Relaxed surfaces of Ra4ThO6 (R-3c)

Miller indices refer to the conventional cell with roughly a = 11.1 Å, c = 13.3 Å. A slab's termination, or an adsorbate's site, needn't be the most stable one. Unless it was free, the lattice is the bulk crystal's, which may come from another functional.

A (10-10) slab (48 O, 32 Ra and 8 Th atoms), relaxed in r2SCAN with the first 36 atoms held:
88
Lattice="11.0257 0 0 0 13.4856 0 0 0 28.4417" pbc="T T F"
O 9.151 3.125 12.356
O 1.874 9.868 12.356
Ra 7.451 5.619 12.456
Ra 3.575 12.362 12.456
Ra 0 1.124 12.629
Ra 7.15 1.124 12.629
Th 0 4.495 12.629
Ra 0 7.867 12.629
Ra 3.876 7.867 12.629
Th 0 11.238 12.629
Ra 3.575 3.371 12.803
Ra 7.451 10.114 12.803
O 1.874 5.866 12.902
O 9.151 12.608 12.902
O 6.213 3.618 14.053
O 9.852 5.866 14.116
O 4.812 10.361 14.053
O 1.174 12.608 14.116
O 4.339 0.877 14.326
O 6.686 7.62 14.326
O 0.701 3.125 14.389
O 10.325 9.868 14.389
O 7.387 0.877 15.539
O 3.639 7.62 15.539
Ra 9.088 3.371 15.639
Ra 1.938 10.114 15.639
Th 5.513 2.248 15.812
Ra 1.637 5.619 15.812
Ra 5.513 5.619 15.812
Th 5.513 8.99 15.812
Ra 5.513 12.362 15.812
Ra 9.389 12.362 15.812
Ra 1.938 1.124 15.986
Ra 9.088 7.867 15.986
O 3.639 3.618 16.085
O 7.387 10.361 16.085
Ra 5.506 2.628 8.441
Ra 5.52 9.371 8.441
O 10.552 1.25 8.669
O 3.885 4.523 8.697
O 0.474 7.993 8.669
O 7.14 11.266 8.697
O 6.861 4.546 9.25
O 4.164 11.288 9.25
Ra 1.885 1.267 9.354
Ra 1.551 5.826 9.364
Ra 9.141 8.01 9.354
Ra 9.475 12.569 9.364
Ra 9.195 3.182 9.615
Ra 1.83 9.925 9.615
O 7.473 0.922 9.733
Th 5.21 6.05 9.688
O 3.553 7.665 9.733
Th 5.816 12.793 9.688
O 4.451 1.04 10.392
O 6.575 7.783 10.392
O 10.132 5.867 10.915
O 0.893 12.61 10.915
O 1.143 3.116 11.127
O 9.882 9.859 11.127
O 4.854 5.436 11.731
O 6.171 12.179 11.731
O 10.367 1.307 16.71
O 0.658 8.05 16.71
O 6.656 3.626 17.314
O 4.369 10.369 17.314
O 4.62 0.876 17.527
O 6.406 7.619 17.527
O 9.963 5.703 18.049
O 1.062 12.445 18.049
O 1.96 5.821 18.709
O 9.065 12.564 18.709
Th 10.723 0.693 18.754
Ra 3.682 3.561 18.827
Th 0.303 7.436 18.754
Ra 7.343 10.304 18.827
Ra 7.063 0.917 19.077
Ra 7.398 5.475 19.088
Ra 3.962 7.66 19.077
Ra 3.628 12.218 19.088
O 1.348 2.197 19.192
O 9.677 8.94 19.192
O 9.398 2.219 19.744
O 1.628 8.962 19.744
O 5.039 5.493 19.772
O 5.987 12.235 19.772
Ra 11.019 4.114 20
Ra 0.007 10.857 20

A (21-34) slab (60 O, 40 Ra and 10 Th atoms), relaxed in r2SCAN with the first 36 atoms held:
110
Lattice="7.7929 0 0 0.0139 24.6498 0 0 0 28.2628" pbc="T T F"
O 5.551 5.614 11.887
O 4.457 15.018 11.972
O 6.117 17.846 12.074
O 7.219 21.091 12.152
Ra 5.834 12.567 12.399
Ra 6.989 8.504 12.534
O 7.355 3.007 12.912
O 0.417 24.13 12.887
Ra 0.783 18.634 13.265
Ra 1.938 14.57 13.4
O 0.554 6.047 13.648
O 1.655 9.292 13.725
O 3.315 12.119 13.827
O 2.221 21.524 13.912
O 3.466 17.432 13.961
Ra 4.68 20.098 13.997
Ra 1.931 3.71 14.131
Th 3.883 9.872 14.131
Ra 5.834 16.035 14.131
Th 7.786 22.197 14.131
O 4.3 2.313 14.302
Ra 3.099 24.296 14.266
O 4.45 7.625 14.436
O 5.558 22.871 14.351
O 6.11 10.452 14.538
O 7.212 13.698 14.615
Ra 5.827 5.174 14.863
Ra 6.982 1.111 14.997
O 0.41 16.737 15.351
O 7.362 20.264 15.375
Ra 0.776 11.24 15.729
Ra 1.931 7.177 15.863
O 0.561 23.303 16.111
O 1.648 1.899 16.189
O 3.308 4.726 16.29
O 2.214 14.13 16.375
O 0.96 14.343 8.452
Ra 2.606 19.014 8.583
Ra 1.257 8.681 8.74
Ra 1.967 4.306 8.755
O 2.21 11.241 9.081
Th 0.138 12.509 9.135
O 2.918 2.122 9.207
Ra 5.716 6.029 9.178
O 0.314 18.673 9.16
Th 3.739 24.593 9.174
O 3.558 7.592 9.314
Ra 4.808 10.182 9.334
Ra 3.545 14.427 9.285
O 1.701 23.877 9.275
O 5.702 12.726 9.375
O 4.135 17.015 9.353
O 4.401 22.436 9.612
O 7.384 4.013 9.659
O 5.714 0.754 9.928
Ra 7.44 16.311 9.979
Ra 6.06 19.953 10.093
O 7.425 10.283 10.184
O 0.09 6.965 10.315
Ra 0.586 1.185 10.638
O 3.372 19.465 11.119
Ra 2.086 21.981 11.088
O 0.488 13.211 11.204
O 2.217 4.468 11.317
O 3.418 0.03 11.515
Ra 4.626 2.615 11.534
O 1.666 16.524 11.603
Th 3.83 17.27 11.614
Ra 5.829 23.409 11.619
Th 7.739 4.914 11.717
Ra 1.866 11.073 11.721
O 4.402 9.792 11.869
Ra 3.17 6.953 11.958
Ra 4.596 12.792 16.305
O 3.363 9.953 16.394
Ra 5.899 8.671 16.542
Th 0.026 14.83 16.546
Th 3.935 2.474 16.649
Ra 1.95 20.986 16.644
O 6.1 3.22 16.66
Ra 3.139 17.129 16.729
O 4.347 19.715 16.748
O 5.548 15.277 16.946
O 4.393 0.279 17.144
O 7.277 6.533 17.058
Ra 5.693 22.413 17.175
Ra 7.179 18.56 17.625
O 7.675 12.779 17.948
O 0.341 9.461 18.079
Ra 1.719 24.441 18.17
Ra 0.325 3.433 18.284
O 2.051 18.99 18.335
O 0.381 15.732 18.604
O 3.378 21.958 18.651
O 3.63 2.729 18.91
O 2.063 7.018 18.888
Ra 2.957 9.562 18.929
O 4.207 12.152 18.948
Ra 4.22 5.317 18.978
O 6.078 20.517 18.988
O 7.451 1.071 19.102
Th 7.627 7.235 19.128
Ra 2.049 13.715 19.085
O 4.847 17.623 19.055
Th 4.04 19.801 19.089
O 5.555 8.504 19.182
Ra 6.508 11.064 19.522
Ra 5.798 15.439 19.508
Ra 5.159 0.73 19.68
O 6.806 5.402 19.811

A (12-32) slab (48 O, 32 Ra and 8 Th atoms), relaxed in r2SCAN with the first 32 atoms held:
88
Lattice="11.0159 0 0 -0.0098 13.5016 0 0 0 28.995" pbc="T T F"
O 1.261 4.104 12.29
Ra 2.737 6.535 12.26
Ra 6.31 4.284 12.434
O 9.024 3.447 12.573
Th 11.001 2.245 12.907
Th 10.996 8.996 12.907
O 1.963 1.043 13.24
Ra 4.676 0.206 13.379
O 9.725 0.386 13.524
Ra 8.24 11.457 13.553
O 9.019 8.281 13.928
O 5.382 10.531 13.865
Ra 10.18 5.62 14.324
O 0.082 10.854 14.322
Ra 2.737 3.369 14.498
O 4.212 5.696 14.542
O 1.257 7.794 14.453
Ra 2.732 10.12 14.498
O 5.387 2.636 14.673
Ra 6.305 7.87 14.671
O 0.087 2.959 15.13
O 7.466 5.209 15.067
Ra 8.245 2.033 15.442
O 6.76 13.104 15.471
Ra 0.792 13.284 15.616
O 3.506 12.446 15.755
Th 5.488 4.494 16.088
Th 5.483 11.245 16.088
O 7.461 10.043 16.422
Ra 10.175 9.205 16.561
Ra 2.732 6.955 16.735
O 4.207 9.386 16.706
Ra 3.055 12.07 7.299
Ra 10.833 0.514 8.247
O 3.545 0.728 8.449
O 5.182 11.615 8.542
O 0.966 11.703 8.715
O 8.534 0.036 8.834
Ra 7.962 11.018 9.135
O 6.546 8.571 9.436
Ra 1.118 8.972 9.49
Th 5.383 6.677 9.74
O 3.441 7.826 9.709
Th 5.231 13.454 9.758
O 7.509 5.598 10.242
Ra 2.944 2.7 10.42
Ra 10.024 4.74 10.442
O 10.97 1.726 10.547
O 4.264 4.928 10.603
Ra 4.709 10.042 11.078
O 3.691 12.634 11.091
Ra 8.2 1.078 11.167
O 5.424 1.761 11.17
O 6.778 12.264 11.166
O 10.909 7.146 11.347
Ra 8.185 7.92 11.307
O 9.834 10.21 11.322
Ra 1.075 12.372 11.463
O 5.578 7.306 11.92
O 1.942 9.708 11.852
O 3.527 3.782 17.143
O 10.906 6.184 17.075
Ra 4.393 1.118 17.532
O 5.575 6.344 17.648
O 6.651 3.28 17.673
Ra 8.299 5.569 17.688
O 9.706 1.225 17.829
O 0.045 11.729 17.826
Ra 8.285 12.412 17.828
O 1.777 0.856 17.904
Ra 0.76 3.448 17.917
O 1.204 8.561 18.392
O 5.514 11.763 18.448
Ra 6.46 8.75 18.554
Ra 2.524 10.79 18.575
O 8.975 7.891 18.753
Th 0.238 0.036 19.237
O 2.028 5.663 19.286
Th 0.086 6.813 19.255
Ra 4.351 4.517 19.505
O 9.939 4.919 19.559
Ra 8.522 2.471 19.86
O 7.951 13.453 20.161
O 4.503 1.786 20.281
O 0.286 1.875 20.453
O 1.924 12.762 20.546
Ra 5.651 12.976 20.748
Ra 2.414 1.42 21.696

A (10-10) slab (48 O, 32 Ra and 8 Th atoms), relaxed in r2SCAN with the first 36 atoms held:
88
Lattice="11.0257 0 0 0 13.4856 0 0 0 28.9878" pbc="T T F"
O 9.151 3.125 12.629
O 1.874 9.868 12.629
Ra 7.451 5.619 12.729
Ra 3.575 12.362 12.729
Ra 0 1.124 12.902
Ra 7.15 1.124 12.902
Th 0 4.495 12.902
Ra 0 7.867 12.902
Ra 3.876 7.867 12.902
Th 0 11.238 12.902
Ra 3.575 3.371 13.076
Ra 7.451 10.114 13.076
O 1.874 5.866 13.176
O 9.151 12.608 13.176
O 6.213 3.618 14.326
O 4.812 10.361 14.326
O 9.852 5.866 14.389
O 1.174 12.608 14.389
O 4.339 0.877 14.599
O 6.686 7.62 14.599
O 0.701 3.125 14.662
O 10.325 9.868 14.662
O 7.387 0.877 15.812
O 3.639 7.62 15.812
Ra 9.088 3.371 15.912
Ra 1.938 10.114 15.912
Th 5.513 2.248 16.085
Ra 1.637 5.619 16.085
Ra 5.513 5.619 16.085
Th 5.513 8.99 16.085
Ra 5.513 12.362 16.085
Ra 9.389 12.362 16.085
Ra 1.938 1.124 16.259
Ra 9.088 7.867 16.259
O 3.639 3.618 16.358
O 7.387 10.361 16.358
Ra 5.754 3.455 7.912
Ra 5.272 10.198 7.912
O 4.44 1.386 8.351
O 6.586 8.129 8.351
O 4.199 5.23 8.55
O 6.827 11.972 8.55
O 7.249 5.161 9.577
O 3.777 11.904 9.577
Ra 2.212 1.097 9.66
Ra 8.814 7.84 9.66
Th 5.485 6.724 9.765
Th 5.541 13.467 9.765
O 7.519 1.32 10.038
Ra 9.082 3.443 9.977
O 3.507 8.062 10.038
Ra 1.944 10.186 9.977
Ra 2.221 5.564 10.166
Ra 8.804 12.306 10.166
O 10.265 5.849 11.147
O 0.761 12.592 11.147
O 4.096 1.125 11.326
O 1.148 3.168 11.302
O 6.929 7.868 11.326
O 9.878 9.911 11.302
O 4.633 5.593 11.63
O 6.393 12.336 11.63
O 10.146 1.15 17.358
O 0.88 7.892 17.358
O 6.661 3.575 17.686
O 9.609 5.618 17.662
O 4.365 10.318 17.686
O 1.416 12.361 17.662
O 4.752 0.894 17.84
O 6.274 7.637 17.84
Ra 7.734 1.179 18.822
Ra 3.292 7.922 18.822
O 2.006 5.423 18.95
O 9.019 12.166 18.95
Ra 3.569 3.299 19.011
Ra 7.457 10.042 19.011
Th 10.997 0.019 19.222
Th 0.028 6.762 19.222
Ra 7.725 5.646 19.328
Ra 3.301 12.389 19.328
O 1.736 1.582 19.411
O 9.29 8.325 19.411
O 9.712 1.513 20.438
O 1.314 8.256 20.438
O 9.952 5.357 20.637
O 1.073 12.1 20.637
Ra 0.241 3.288 21.076
Ra 10.785 10.031 21.076

A (31-42) slab (60 O, 40 Ra and 10 Th atoms), relaxed in r2SCAN with the first 40 atoms held:
110
Lattice="7.7929 0 0 -0.0277 24.6366 0 0 0 28.5141" pbc="T T F"
Ra 1.931 9.114 12.023
O 3.301 16.932 12.01
Ra 3.092 5.053 12.158
O 0.41 3.674 12.323
O 1.634 24.221 12.372
O 2.207 12.089 12.465
O 7.205 10.329 12.897
Ra 0.762 18.834 12.89
Ra 5.834 2.454 13.025
Ra 1.924 14.772 13.025
O 0.554 6.897 13.152
Ra 6.968 23.029 13.159
O 5.551 5.137 13.584
O 7.348 13.552 13.726
O 6.097 17.642 13.677
Ra 4.666 12.174 13.891
O 4.457 0.294 14.04
Ra 5.827 8.112 14.026
O 3.445 19.528 14.092
Th 7.779 4.917 14.257
Th 3.869 17.235 14.257
O 4.293 14.942 14.422
Ra 1.938 1.721 14.488
O 3.308 9.539 14.475
Ra 3.072 22.297 14.623
O 1.641 16.828 14.837
O 0.389 20.918 14.788
O 2.214 4.697 14.93
O 7.212 2.936 15.362
Ra 0.769 11.441 15.355
Ra 1.931 7.38 15.49
Ra 5.813 19.698 15.49
Ra 6.975 15.637 15.624
O 0.533 24.141 15.617
O 5.53 22.381 16.049
O 6.103 10.249 16.142
O 7.355 6.159 16.191
Ra 4.673 4.781 16.356
Ra 5.834 0.719 16.491
O 4.436 17.538 16.505
Ra 5.245 17.709 7.719
Ra 0.752 9.022 8.295
O 0.437 21.859 8.563
O 5.339 20.178 8.789
O 6.16 7.921 8.98
O 4.205 15.949 8.976
Ra 2.919 21.917 9.009
Ra 4.594 2.685 9.058
O 3.312 9.618 9.239
Th 3.941 7.312 9.314
Ra 6.154 23.314 9.341
O 6.936 3.181 9.376
O 3.673 24.482 9.412
O 7.04 17.66 9.466
Th 7.549 19.96 9.483
O 4.386 5.198 9.73
O 1.711 7.101 9.659
Ra 1.86 16.615 9.741
Ra 2.927 12.379 9.885
O 0.461 10.918 10.029
O 1.889 19.437 10.061
Ra 7.174 5.605 10.432
Ra 0.8 1.719 10.54
Ra 5.677 9.914 10.605
O 0.786 14.224 10.689
Ra 5.704 15.602 11.121
O 5.395 12.684 11.231
O 6.207 0.307 11.292
O 4.292 7.717 11.473
Ra 4.433 19.665 11.499
O 7.028 20.634 11.497
O 4.271 22.353 11.519
O 3.482 2.291 11.564
Th 3.75 24.567 11.722
Th 7.676 12.348 11.774
Th 0.061 22.122 16.741
Th 3.988 9.903 16.792
O 3.473 2.117 17.041
O 4.283 7.542 16.95
O 3.467 12.117 16.995
O 0.71 13.837 17.017
Ra 3.305 14.806 17.015
O 1.558 9.527 17.223
O 2.343 21.786 17.283
Ra 2.033 18.868 17.393
O 6.951 20.247 17.826
Ra 2.061 24.556 17.909
Ra 6.965 8.115 17.974
Ra 0.591 4.228 18.082
O 5.849 15.033 18.453
O 7.276 23.552 18.485
Ra 4.811 22.091 18.629
O 3.379 4.636 18.784
Ra 5.877 17.855 18.773
O 6.055 2.732 18.855
Th 0.188 14.511 19.031
O 0.697 16.81 19.048
O 0.829 6.653 19.138
O 4.065 9.988 19.102
Th 3.824 2.521 19.2
Ra 1.583 11.156 19.173
O 4.453 0.216 19.275
O 1.605 1.912 19.534
Ra 3.171 7.149 19.456
Ra 4.818 12.553 19.505
O 3.533 18.522 19.538
O 2.399 14.292 19.725
O 7.301 12.612 19.951
Ra 7.013 0.812 20.219
Ra 2.492 16.761 20.795

A (22-43) slab (60 O, 40 Ra and 10 Th atoms), relaxed in r2SCAN with the first 44 atoms held:
110
Lattice="11.0159 0 0 5.4981 18.2825 0 0 0 27.9631" pbc="T T F"
Th 10.996 16.617 12.072
O 5.387 10.047 12.705
Ra 13.753 10.8 12.66
Ra 10.18 13.046 12.88
O 6.769 6.92 12.963
O 9.019 15.735 12.954
Ra 2.742 0.646 13.137
O 3.516 6.224 13.128
Ra 11.818 7.073 13.137
O 4.212 13.083 13.108
Th 5.493 4.983 13.247
O 11.103 10.285 13.211
O 16.398 17.962 13.283
Ra 10.184 2.892 13.357
O 7.471 3.741 13.366
Ra 8.245 9.319 13.357
O 12.272 15.164 13.386
O 4.217 3.045 13.531
O 7.466 12.512 13.541
Ra 6.305 15.201 13.614
Ra 13.748 17.448 13.835
O 11.098 18.201 13.789
Th 5.488 11.63 14.422
Ra 8.245 5.813 15.009
O 10.895 5.06 15.055
Ra 4.672 8.059 15.23
O 1.261 1.934 15.313
O 3.511 10.748 15.303
O 9.024 1.237 15.478
Ra 6.31 2.086 15.487
O 9.72 8.096 15.458
Ra 13.748 13.942 15.487
O 5.595 5.298 15.561
O 10.89 12.975 15.633
Th 16.499 18.278 15.597
Ra 2.737 4.332 15.707
O 6.764 10.177 15.736
Ra 10.175 16.188 15.707
O 7.461 17.037 15.716
O 12.974 7.525 15.89
O 15.223 16.34 15.881
Ra 11.813 10.214 15.964
O 5.59 13.214 16.139
Ra 8.24 12.461 16.184
Ra 8.639 2.86 7.235
O 10.853 1.818 8.164
O 6.473 2.585 8.443
Ra 5.066 4.802 8.452
O 9.748 4.821 8.497
O 10.722 10.069 8.541
Th 5.425 14.957 8.51
Ra 2.42 0.898 8.617
O 6.679 16.94 8.647
Ra 7.74 9.018 8.699
Ra 14.129 10.868 8.662
Ra 10.073 12.755 8.731
O 7.44 13.794 8.665
O 14.523 16.124 8.701
Ra 12.177 17.077 8.735
O 2.108 4.583 9.006
O 4.249 13.098 8.986
Ra 11.601 6.838 9.052
O 6.553 6.857 9.092
O 5.415 10 9.421
Th 11.053 3.397 9.716
O 11.058 15.117 10.17
Ra 8.278 15.705 10.276
Ra 15.741 18.077 10.434
O 12.389 11.857 10.562
O 9.88 18.021 10.59
O 9.132 11.503 10.74
O 5.615 15.136 10.74
O 9.251 2.483 10.775
Ra 8.237 5.651 10.778
O 9.514 8.135 10.819
O 12.882 8.645 10.767
Th 10.916 9.983 10.756
Ra 6.366 12.132 10.769
O 1.426 1.805 10.865
O 5.374 4.587 10.971
Ra 4.828 7.954 11.036
Ra 13.809 14.311 10.988
Ra 6.574 2.015 11.08
O 12.982 17.494 11.151
O 11.114 5.07 11.423
Ra 2.736 4.145 11.527
Th 11.011 6.515 16.804
O 11.489 18.246 17.208
O 12.305 15.112 17.427
O 8.753 5.611 17.542
Ra 9.445 2.943 17.588
O 4.347 2.758 17.727
Ra 4.416 11.275 17.728
Ra 8.595 9.006 17.788
O 13.083 12.116 17.768
O 9.213 14.534 17.762
O 10.889 0.369 17.903
O 4.948 7.685 17.946
O 9.871 11.312 17.874
Th 11.123 13.245 17.898
Ra 13.828 17.13 17.901
O 12.453 5.087 18
Ra 6.079 5.289 18.112
Ra 7.416 16.369 18.215
Ra 1.81 2.132 18.294
O 11.096 8.157 18.257
O 7.156 2.431 18.575
Th 5.341 1.183 18.833
Ra 2.579 7.415 18.79
O 3.379 0.253 19.12

A (11-20) slab (24 O, 16 Ra and 4 Th atoms), relaxed in r2SCAN:
44
Lattice="7.7929 0 0 -0.0139 11.0159 0 0 0 25.3087" pbc="T T F"
Ra 1.005 0.864 8.206
Ra 2.885 4.644 8.206
O 0.45 6.754 8.151
O 3.425 9.77 8.151
Ra 5.834 8.262 8.522
O 3.371 2.129 8.95
O 0.518 3.379 8.95
O 5.297 5.541 9.264
O 6.372 10.983 9.264
Ra 1.938 8.262 9.706
Th 4.047 0.012 9.849
Ra 5.841 2.754 9.839
Th 7.635 5.496 9.849
O 2.116 5.594 10.55
O 1.76 10.93 10.55
O 7.302 7.51 10.99
O 4.367 9.013 10.99
Ra 1.945 2.754 11.554
O 4.612 1.22 11.771
O 7.07 4.288 11.771
Ra 4.591 6.32 11.899
Ra 7.078 10.204 11.899
Ra 0.694 6.32 13.41
Ra 3.181 10.204 13.41
O 0.716 1.22 13.537
O 3.174 4.288 13.537
Ra 5.841 2.754 13.755
O 3.405 7.51 14.319
O 0.47 9.013 14.319
O 6.012 5.594 14.758
O 5.656 10.93 14.758
Th 0.15 0.012 15.46
Ra 1.945 2.754 15.469
Th 3.739 5.496 15.46
Ra 5.834 8.262 15.603
O 1.401 5.541 16.044
O 2.475 10.983 16.044
O 7.268 2.129 16.359
O 4.415 3.379 16.359
Ra 1.938 8.262 16.787
Ra 4.901 0.864 17.102
Ra 6.781 4.644 17.102
O 4.347 6.754 17.158
O 7.322 9.77 17.158

A (10-11) slab (24 O, 16 Ra and 4 Th atoms), relaxed in r2SCAN with the first 16 atoms held:
44
Lattice="7.7929 0 0 -0.0069 7.7929 0 0 0 30.6285" pbc="T T F"
Th 7.772 7.779 12.648
O 7.205 5.551 13.069
O 2.207 7.357 13.217
Ra 5.827 3.091 13.439
O 3.308 4.302 14.316
Ra 1.931 1.933 14.596
Ra 4.666 6.986 14.596
O 7.355 0.553 14.876
Ra 0.769 5.828 15.753
O 4.3 1.652 15.975
O 6.103 4.449 16.123
Th 3.876 3.879 16.544
O 1.648 3.31 16.965
O 3.452 6.107 17.113
Ra 6.982 1.93 17.335
O 0.396 7.205 18.213
Ra 0.855 5.677 8.29
O 4.703 1.679 8.716
O 6.296 4.449 8.719
Th 4.037 3.721 8.77
O 1.802 3.296 8.996
O 3.269 5.828 9.424
Ra 7.235 2.031 9.573
O 0.342 7.192 10.37
Ra 3.117 0.813 10.679
Ra 5.627 5.976 10.738
O 4.333 3.51 11.001
Ra 1.977 4.697 11.886
O 5.562 0.507 12.214
O 0.607 2.195 12.167
Ra 5.846 5.883 18.438
Ra 3.027 0.814 18.49
O 4.436 3.381 18.696
Ra 1.79 4.638 19.5
O 5.503 0.368 19.835
O 0.488 2.3 20.035
Th 7.749 0.01 20.601
O 6.935 5.62 20.89
Ra 5.621 3.015 21.055
O 2.243 0.139 21.267
O 3.31 4.329 21.693
Ra 4.436 6.73 22.046
O 7.043 0.995 22.431
Ra 1.596 2.421 22.495

A (10-11) slab (48 O, 32 Ra and 8 Th atoms), relaxed in r2SCAN with the first 36 atoms held:
88
Lattice="11.0159 0 0 0 11.0257 0 0 0 31.5057" pbc="T T F"
Ra 4.676 3.575 13.013
Ra 10.184 9.088 13.013
O 9.725 3.639 13.236
O 4.217 9.151 13.236
O 1.963 4.339 13.383
O 7.471 9.852 13.383
Th 5.493 0 13.805
Th 11.001 5.513 13.805
O 3.516 1.174 14.226
O 9.024 6.686 14.226
O 6.769 1.874 14.374
O 1.261 7.387 14.374
Ra 0.802 1.938 14.596
Ra 6.31 7.451 14.596
O 5.387 4.812 15.473
O 10.895 10.325 15.473
Ra 8.245 0 15.753
Ra 8.245 3.876 15.753
Ra 2.737 5.513 15.753
Ra 2.737 9.389 15.753
O 0.087 4.812 16.033
O 5.595 10.325 16.033
Ra 4.672 1.938 16.91
Ra 10.18 7.451 16.91
O 9.72 1.874 17.132
O 4.212 7.387 17.132
O 1.958 1.174 17.28
O 7.466 6.686 17.28
Th 10.996 0 17.701
Th 5.488 5.513 17.701
O 3.511 4.339 18.122
O 9.019 9.852 18.122
O 6.764 3.639 18.27
O 1.257 9.151 18.27
Ra 0.797 3.575 18.492
Ra 6.305 9.088 18.492
Ra 8.209 10.69 7.315
Ra 8.455 3.723 8.151
O 6.265 0.036 8.514
O 9.582 1.441 8.595
Ra 4.692 1.871 9.304
Ra 10.522 7.297 9.302
O 10.145 4.721 9.416
O 9.247 9.645 9.358
O 7.41 6.686 9.471
Th 11.001 0.08 9.742
O 1.961 1.214 9.709
O 4.408 7.619 9.848
Th 5.4 5.702 9.877
O 6.771 3.643 10.144
O 3.62 4.413 10.371
Ra 6.44 9.227 10.42
O 0.962 9.251 10.619
Ra 1.073 3.623 10.718
O 5.282 0.82 11.643
Ra 8.354 5.488 11.656
O 10.959 6.492 11.735
O 10.717 0.72 11.87
Ra 8.173 1.752 11.866
Ra 2.769 7.198 11.883
Ra 2.658 10.924 11.893
O 5.682 6.005 12.086
O 5.299 0.492 19.42
Ra 8.212 1.686 19.623
Ra 8.324 5.411 19.613
O 0.264 6.233 19.636
Ra 2.809 7.264 19.64
O 0.023 0.979 19.771
O 5.699 6.333 19.863
Ra 2.628 11 19.85
Ra 9.909 9.136 20.787
O 10.019 3.738 20.887
Ra 4.541 3.714 21.086
O 7.362 9.926 21.135
O 4.21 9.156 21.362
Th 5.582 0.189 21.629
O 6.574 2.106 21.658
Th 10.996 5.592 21.763
O 9.02 6.727 21.797
O 3.572 1.173 22.035
O 1.734 4.132 22.148
O 0.837 10.234 22.089
Ra 0.459 1.784 22.204
Ra 6.289 7.383 22.201
O 1.4 6.954 22.91
O 4.717 5.549 22.992
Ra 2.527 9.236 23.354
Ra 2.772 5.177 24.191

A (10-11) slab (72 O, 48 Ra and 12 Th atoms), relaxed in r2SCAN with the first 36 atoms held:
132
Lattice="11.0159 0 0 0 11.0257 0 0 0 39.2986" pbc="T T F"
Ra 4.672 1.938 16.91
Ra 10.18 7.451 16.91
O 9.72 1.874 17.132
O 4.212 7.387 17.132
O 1.958 1.174 17.28
O 7.466 6.686 17.28
Th 10.996 0 17.701
Th 5.488 5.513 17.701
O 3.511 4.339 18.122
O 9.019 9.852 18.122
O 6.764 3.639 18.27
O 1.257 9.151 18.27
Ra 0.797 3.575 18.492
Ra 6.305 9.088 18.492
O 5.382 0.701 19.37
O 10.89 6.213 19.37
Ra 2.732 0 19.649
Ra 8.24 1.637 19.649
Ra 8.24 5.513 19.649
Ra 2.732 7.15 19.649
O 0.082 0.701 19.929
O 5.59 6.213 19.929
Ra 4.667 3.575 20.806
Ra 10.175 9.088 20.806
O 9.715 3.639 21.028
O 4.207 9.151 21.028
O 1.953 4.339 21.176
O 7.461 9.852 21.176
Th 5.483 0 21.598
Th 10.991 5.513 21.598
O 3.506 1.174 22.019
O 9.014 6.686 22.019
O 6.76 1.874 22.167
O 1.252 7.387 22.167
Ra 0.792 1.938 22.389
Ra 6.3 7.451 22.389
Ra 8.24 10.568 7.136
Ra 8.471 3.442 8.12
O 9.798 1.252 8.197
O 6.459 0.217 8.492
O 9.304 9.567 9.167
Ra 4.685 1.865 9.303
Ra 10.399 7.164 9.32
O 10.055 4.513 9.513
O 7.495 6.747 9.621
Th 0.042 11.002 9.596
O 2.003 1.152 9.727
Th 5.454 5.722 9.905
O 4.496 7.657 9.909
O 6.722 3.641 10.068
O 3.611 4.505 10.382
Ra 6.552 9.297 10.365
O 0.964 9.153 10.593
Ra 1.086 3.55 10.77
O 5.144 0.782 11.644
Ra 8.376 5.268 11.649
O 10.671 0.662 11.686
O 10.954 6.423 11.766
Ra 2.76 7.174 11.842
Ra 8.194 1.613 11.959
Ra 2.555 10.904 11.951
O 5.721 5.922 12.13
Ra 4.642 3.561 13.006
Ra 10.265 9.022 13.001
O 7.545 10.046 13.132
O 9.76 3.527 13.365
O 1.964 4.343 13.413
O 4.191 9.08 13.356
Th 5.444 10.976 13.78
Th 10.962 5.502 13.856
O 9 6.666 14.223
O 3.473 1.091 14.296
O 6.758 1.857 14.32
Ra 6.347 7.332 14.463
O 1.156 7.393 14.538
Ra 0.824 2.002 14.731
O 10.938 10.406 15.418
O 5.391 4.82 15.469
Ra 8.265 0.001 15.685
Ra 8.221 3.869 15.751
Ra 2.738 5.551 15.762
Ra 2.756 9.39 15.788
O 5.667 10.337 16.013
O 0.105 4.765 16.073
O 10.867 10.278 23.226
O 5.305 4.824 23.286
Ra 8.234 0.038 23.537
Ra 8.215 3.877 23.51
Ra 2.751 9.382 23.548
Ra 2.707 5.514 23.614
O 5.58 10.333 23.83
O 0.034 4.894 23.881
Ra 10.148 7.515 24.567
Ra 4.625 1.819 24.836
O 9.815 1.88 24.76
O 7.499 6.604 25.003
O 4.214 7.37 24.978
O 1.972 1.153 25.076
Th 0.01 11.015 25.442
Th 5.528 5.464 25.519
O 6.781 3.568 25.943
O 1.212 9.04 25.934
O 9.007 9.856 25.886
O 3.427 4.533 26.166
Ra 0.707 3.509 26.297
Ra 6.33 9.074 26.293
O 5.25 0.409 27.169
Ra 8.417 5.391 27.348
Ra 2.778 7.126 27.34
O 0.017 0.91 27.532
Ra 8.212 1.661 27.456
O 0.301 6.174 27.613
Ra 2.595 10.78 27.649
O 5.827 6.295 27.654
Ra 9.886 9.063 28.529
O 10.008 3.641 28.706
Ra 4.42 3.784 28.934
O 7.361 10.018 28.917
O 4.25 9.154 29.231
Th 5.517 0.209 29.394
O 6.476 2.144 29.389
O 8.969 6.665 29.571
O 3.476 1.234 29.678
Th 10.93 5.49 29.702
O 0.917 10.026 29.785
Ra 0.573 1.652 29.978
Ra 6.287 7.378 29.996
O 1.667 4.054 30.131
O 4.513 5.73 30.806
O 1.173 6.765 31.101
Ra 2.501 8.955 31.178
Ra 2.731 5.055 32.162
